Relaxed point defects in Cs2SnO3 (Cmcm)

Each is one defect in a periodic cell, named by the atoms that it adds and removes. Nearby atoms may have rearranged, and its site needn't be the most stable one. Unless it was free, the lattice is the bulk crystal's, which may come from another functional.

One interstitial O atom (Cs4O7Sn2), relaxed in r2SCAN with the lattice free:
13
Lattice="-0.1482 -0.0002 5.802 5.6174 4.1162 -0.1442 -11.2352 -0.0004 0.2883" pbc="T T T"
O -4.519 3.86 0.283
Cs -4.042 1.074 1.405
Sn -0.238 0.62 1.458
O -0.237 2.575 1.459
Cs -7.669 1.074 1.801
O 4.044 3.861 2.634
O -10.199 0.195 3.333
O -5.302 1.5 4.06
Cs 1.567 2.809 4.273
Cs -2.19 2.81 4.446
Sn -5.93 3.49 4.503
O -6.559 1.501 4.947
O -1.66 0.197 5.673
